Relaxed crystal structures

SrCdAlF7 (P4mm), relaxed in r2SCAN:
{"group": "P4mm", "cell": {"a": 3.665, "c": 9.825}, "sites": [["Sr", "1a", 0, 0, 0], ["Cd", "1b", 0.5, 0.5, 0.3002], ["Al", "1a", 0, 0, 0.5804], ["F", "1a", 0, 0, 0.3959], ["F", "1a", 0, 0, 0.7543], ["F", "1b", 0.5, 0.5, 0.9602], ["F", "2c", 0.5, 0, 0.1796], ["F", "2c", 0.5, 0, 0.5662]]}

SrCdAlF7 (Pnma), relaxed in r2SCAN:
{"group": "Pnma", "cell": {"a": 7.708, "b": 7.193, "c": 9.69}, "sites": [["Sr", "4c", 0.7069, 0.25, 0.3857], ["Cd", "4c", 0.8834, 0.25, 0.7427], ["Al", "4c", 0.1901, 0.25, 0.4478], ["F", "8d", 0.2642, 0.0805, 0.5737], ["F", "8d", 0.1175, 0.0711, 0.3275], ["F", "4c", 0.3924, 0.25, 0.36], ["F", "4c", 0.9771, 0.25, 0.5244], ["F", "4c", 0.626, 0.25, 0.6403]]}

SrCdAlF7 (P2/c), relaxed in r2SCAN:
{"group": "P2/c", "cell": {"a": 5.201, "b": 5.277, "c": 18.842, "beta": 104.77}, "sites": [["Cd", "2e", 0, 0.8001, 0.25], ["Cd", "2f", 0.5, 0.3297, 0.25], ["Sr", "4g", 0.69, 0.7459, 0.4342], ["Al", "4g", 0.1864, 0.2292, 0.384], ["F", "4g", 0.2599, 0.4977, 0.3323], ["F", "4g", 0.8885, 0.1525, 0.3138], ["F", "4g", 0.3653, 0.0309, 0.3316], ["F", "4g", 0.7305, 0.6532, 0.3107], ["F", "4g", 0.1376, 0.956, 0.4362], ["F", "4g", 0.4995, 0.2846, 0.4503], ["F", "4g", 0.025, 0.4141, 0.4373]]}

SrCdAlF7 (C2/m), relaxed in r2SCAN:
{"group": "C2/m", "cell": {"a": 7.527, "b": 7.345, "c": 9.108, "beta": 94.16}, "sites": [["Sr", "4i", 0.2362, 0, 0.3729], ["Cd", "4g", 0, 0.2387, 0], ["Al", "4i", 0.3002, 0, 0.7346], ["F", "4i", 0.0971, 0, 0.6251], ["F", "4i", 0.0993, 0, 0.1297], ["F", "4i", 0.4815, 0, 0.1568], ["F", "8j", 0.1164, 0.3292, 0.3856], ["F", "8j", 0.2356, 0.177, 0.8568]]}

SrCdAlF7 (P21/c), relaxed in r2SCAN:
{"group": "P2_1/c", "cell": {"a": 5.258, "b": 10.586, "c": 8.857, "beta": 92.99}, "sites": [["Cd", "4e", 0.2211, 0.4355, 0.1331], ["Sr", "4e", 0.7421, 0.1787, 0.9572], ["Al", "4e", 0.2858, 0.1341, 0.2123], ["F", "4e", 0.4969, 0.2745, 0.2051], ["F", "4e", 0.0869, 0.9963, 0.2058], ["F", "4e", 0.386, 0.116, 0.4061], ["F", "4e", 0.2298, 0.1505, 0.0117], ["F", "4e", 0.5575, 0.0335, 0.168], ["F", "4e", 0.0258, 0.2398, 0.2368], ["F", "4e", 0.876, 0.3892, 0.9903]]}

SrCdAlF7 (P21/c), relaxed in r2SCAN:
{"group": "P2_1/c", "cell": {"a": 5.235, "b": 10.343, "c": 9.5, "beta": 85.53}, "sites": [["Sr", "4e", 0.214, 0.4381, 0.1381], ["Cd", "4e", 0.736, 0.1864, 0.9402], ["Al", "4e", 0.335, 0.1388, 0.2108], ["F", "4e", 0.5184, 0.2847, 0.2473], ["F", "4e", 0.1464, 0.9961, 0.1748], ["F", "4e", 0.3933, 0.0776, 0.38], ["F", "4e", 0.3112, 0.2031, 0.0363], ["F", "4e", 0.6288, 0.0601, 0.1382], ["F", "4e", 0.0515, 0.2304, 0.267], ["F", "4e", 0.8541, 0.3717, 0.0096]]}

SrCdAlF7 (P21212), relaxed in r2SCAN:
{"group": "P2_12_12", "cell": {"a": 18.337, "b": 5.192, "c": 5.256}, "sites": [["Cd", "2a", 0, 0, 0.7928], ["Cd", "2b", 0, 0.5, 0.3193], ["Sr", "4c", 0.1842, 0.5424, 0.7482], ["Al", "4c", 0.133, 0.0739, 0.2212], ["F", "4c", 0.078, 0.173, 0.4879], ["F", "4c", 0.0692, 0.8249, 0.1328], ["F", "4c", 0.0771, 0.2936, 0.023], ["F", "4c", 0.0621, 0.674, 0.6384], ["F", "4c", 0.1874, 1.0105, 0.9421], ["F", "4c", 0.1923, 0.3372, 0.2919], ["F", "4c", 0.1906, 0.8633, 0.3956]]}

SrCdAlF7 (Pnma), relaxed in r2SCAN:
{"group": "Pnma", "cell": {"a": 13.258, "b": 7.24, "c": 5.186}, "sites": [["Sr", "4c", 0.1898, 0.25, 0.4715], ["Cd", "4a", 0, 0, 0], ["Al", "4c", 0.366, 0.25, 0.9349], ["F", "4c", 0.0484, 0.25, 0.1836], ["F", "4c", 0.2332, 0.25, 0.9869], ["F", "4c", 0.4966, 0.25, 0.8246], ["F", "8d", 0.1191, 0.5646, 0.6625], ["F", "8d", 0.1572, 0.5746, 0.1872]]}

SrCdAlF7 (P21/c), relaxed in r2SCAN:
{"group": "P2_1/c", "cell": {"a": 5.263, "b": 12.708, "c": 7.471, "beta": 87.9}, "sites": [["Cd", "4e", 0.7396, 0.2604, -0.0506], ["Sr", "4e", 0.2758, 0.058, 0.2148], ["Al", "4e", 0.1839, 0.3817, 0.2335], ["F", "4e", 0.1062, 0.2425, 0.2552], ["F", "4e", 0.4551, 0.385, 0.3778], ["F", "4e", -0.0181, 0.3961, 0.4403], ["F", "4e", 0.3677, 0.3677, 0.0289], ["F", "4e", 0.2067, 0.5214, 0.2237], ["F", "4e", 0.8925, 0.3945, 0.1096], ["F", "4e", 0.5886, 0.1982, 0.1974]]}

SrCdAlF7 (Cmce), relaxed in r2SCAN:
{"group": "Cmce", "cell": {"a": 7.304, "b": 7.569, "c": 18.141}, "sites": [["Cd", "8e", 0.25, 0.0295, 0.25], ["Sr", "8f", 0, 0.2403, 0.0662], ["Al", "8f", 0, 0.7172, 0.1149], ["F", "8f", 0, 0.9154, 0.0638], ["F", "8f", 0, 0.1149, 0.1925], ["F", "8f", 0, 0.5012, 0.163], ["F", "16g", 0.3277, 0.1316, 0.0537], ["F", "16g", 0.1781, 0.7875, 0.1776]]}

BaCdAlF7 (Cmce), relaxed in r2SCAN:
{"group": "Cmce", "cell": {"a": 7.43, "b": 7.611, "c": 18.79}, "sites": [["Cd", "8e", 0.25, 0.0385, 0.25], ["Ba", "8f", 0, 0.2591, 0.0679], ["Al", "8f", 0, 0.7205, 0.119], ["F", "8f", 0, 0.9101, 0.0656], ["F", "8f", 0, 0.1189, 0.1957], ["F", "8f", 0, 0.5131, 0.1704], ["F", "16g", 0.3328, 0.1215, 0.0613], ["F", "16g", 0.1779, 0.7959, 0.1779]]}

SrCdAlF7 (Pbca), relaxed in r2SCAN:
{"group": "Pbca", "cell": {"a": 7.301, "b": 7.545, "c": 18.154}, "sites": [["Sr", "8c", 0.0324, 0.2403, 0.0659], ["Cd", "8c", 0.2496, 0.5285, 0.2476], ["Al", "8c", 0.0115, 0.2152, 0.3853], ["F", "8c", 0.0021, 0.613, 0.3079], ["F", "8c", 0.0104, 0.5012, 0.837], ["F", "8c", 0.0099, 0.5871, 0.5634], ["F", "8c", 0.1422, 0.6091, 0.0497], ["F", "8c", 0.1674, 0.2101, 0.8154], ["F", "8c", 0.186, 0.7207, 0.6705], ["F", "8c", 0.2009, 0.1535, 0.4418]]}

BaCdAlF7 (P21/c), relaxed in r2SCAN:
{"group": "P2_1/c", "cell": {"a": 5.452, "b": 10.687, "c": 9.204, "beta": 94.39}, "sites": [["Cd", "4e", 0.2072, 0.4259, 0.1241], ["Ba", "4e", 0.7328, 0.167, 0.9622], ["Al", "4e", 0.2804, 0.1309, 0.2219], ["F", "4e", 0.4836, 0.2662, 0.199], ["F", "4e", 0.0766, 0.9997, 0.2267], ["F", "4e", 0.3592, 0.1368, 0.4125], ["F", "4e", 0.2333, 0.1209, 0.0244], ["F", "4e", 0.5417, 0.0249, 0.2016], ["F", "4e", 0.0314, 0.2417, 0.224], ["F", "4e", 0.8608, 0.3928, 0.984]]}

SrCdAlF7 (Pnma), relaxed in r2SCAN+rVV10:
{"group": "Pnma", "cell": {"a": 7.655, "b": 7.155, "c": 9.668}, "sites": [["Sr", "4c", 0.7079, 0.25, 0.3849], ["Cd", "4c", 0.8839, 0.25, 0.7431], ["Al", "4c", 0.1894, 0.25, 0.4476], ["F", "8d", 0.2647, 0.08, 0.5732], ["F", "8d", 0.115, 0.0703, 0.3275], ["F", "4c", 0.3919, 0.25, 0.3584], ["F", "4c", 0.9762, 0.25, 0.5248], ["F", "4c", 0.6263, 0.25, 0.6389]]}

SrCdAlF7 (Pbca), relaxed in r2SCAN+rVV10:
{"group": "Pbca", "cell": {"a": 7.263, "b": 7.481, "c": 18.094}, "sites": [["Sr", "8c", 0.0339, 0.2426, 0.0657], ["Cd", "8c", 0.25, 0.5288, 0.2472], ["Al", "8c", 0.0121, 0.2148, 0.3854], ["F", "8c", 0.0029, 0.6147, 0.3083], ["F", "8c", 0.0106, 0.5024, 0.8366], ["F", "8c", 0.0106, 0.5871, 0.5628], ["F", "8c", 0.1416, 0.6058, 0.0496], ["F", "8c", 0.1675, 0.2095, 0.8153], ["F", "8c", 0.1869, 0.7201, 0.67], ["F", "8c", 0.2027, 0.1522, 0.4418]]}

SrCdAlF7 (C2/c), relaxed in r2SCAN:
{"group": "C2/c", "cell": {"a": 13.299, "b": 5.158, "c": 14.623, "beta": 91.89}, "sites": [["Sr", "8f", 0.1903, 0.4793, 0.1276], ["Cd", "4a", 0, 0, 0], ["Cd", "4e", 0, 0.9664, 0.25], ["Al", "8f", 0.1292, 0.4797, 0.877], ["F", "8f", 0.0011, 0.3741, 0.851], ["F", "8f", 0.0657, 0.1316, 0.1274], ["F", "8f", 0.0935, 0.3616, 0.4811], ["F", "8f", 0.1223, 0.242, 0.3046], ["F", "8f", 0.1472, 0.1844, 0.945], ["F", "8f", 0.1684, 0.2853, 0.7782], ["F", "8f", 0.2434, 0.0621, 0.5968]]}

SrCdAlF7 (Pccn), relaxed in r2SCAN:
{"group": "Pccn", "cell": {"a": 18.15, "b": 7.307, "c": 7.55}, "sites": [["Cd", "4c", 0.25, 0.25, 0.0223], ["Cd", "4d", 0.25, 0.75, 0.0353], ["Sr", "8e", 0.0661, 0.0232, 0.2406], ["Al", "8e", 0.1147, 0.9933, 0.7163], ["F", "8e", 0.1926, 1.0039, 0.1142], ["F", "8e", 0.163, 0.9937, 0.5001], ["F", "8e", 0.0635, 0.0097, 0.9143], ["F", "8e", 0.051, 0.152, 0.6155], ["F", "8e", 0.1812, 0.8294, 0.7919], ["F", "8e", 0.1738, 0.1839, 0.7815], ["F", "8e", 0.0566, 0.8083, 0.6473]]}
